Relaxed structures: ScZnAlC2

Hydrostatic pressure was applied to ScZnAlC2. The atoms and the lattice relaxed at each pressure.

ScZnAlC2 (P-4m2), at 1.5 GPa, relaxed in PBEsol (GPAW):
{"group": "P-4m2", "cell": {"a": 3.635, "c": 4.921}, "sites": [["Al", "1a", 0, 0, 0], ["C", "2g", 0, 0.5, 0.253], ["Sc", "1c", 0.5, 0.5, 0.5], ["Zn", "1d", 0, 0, 0.5]]}

ScZnAlC2 (P-4m2), at 3 GPa, relaxed in PBEsol (GPAW):
{"group": "P-4m2", "cell": {"a": 3.623, "c": 4.901}, "sites": [["Al", "1a", 0, 0, 0], ["C", "2g", 0, 0.5, 0.2522], ["Sc", "1c", 0.5, 0.5, 0.5], ["Zn", "1d", 0, 0, 0.5]]}

ScZnAlC2 (P-4m2), at 4.5 GPa, relaxed in PBEsol (GPAW):
{"group": "P-4m2", "cell": {"a": 3.61, "c": 4.882}, "sites": [["Al", "1a", 0, 0, 0], ["C", "2g", 0, 0.5, 0.2514], ["Sc", "1c", 0.5, 0.5, 0.5], ["Zn", "1d", 0, 0, 0.5]]}

ScZnAlC2 (P-4m2), at 6 GPa, relaxed in PBEsol (GPAW):
{"group": "P-4m2", "cell": {"a": 3.599, "c": 4.864}, "sites": [["Al", "1a", 0, 0, 0], ["C", "2g", 0, 0.5, 0.2507], ["Sc", "1c", 0.5, 0.5, 0.5], ["Zn", "1d", 0, 0, 0.5]]}
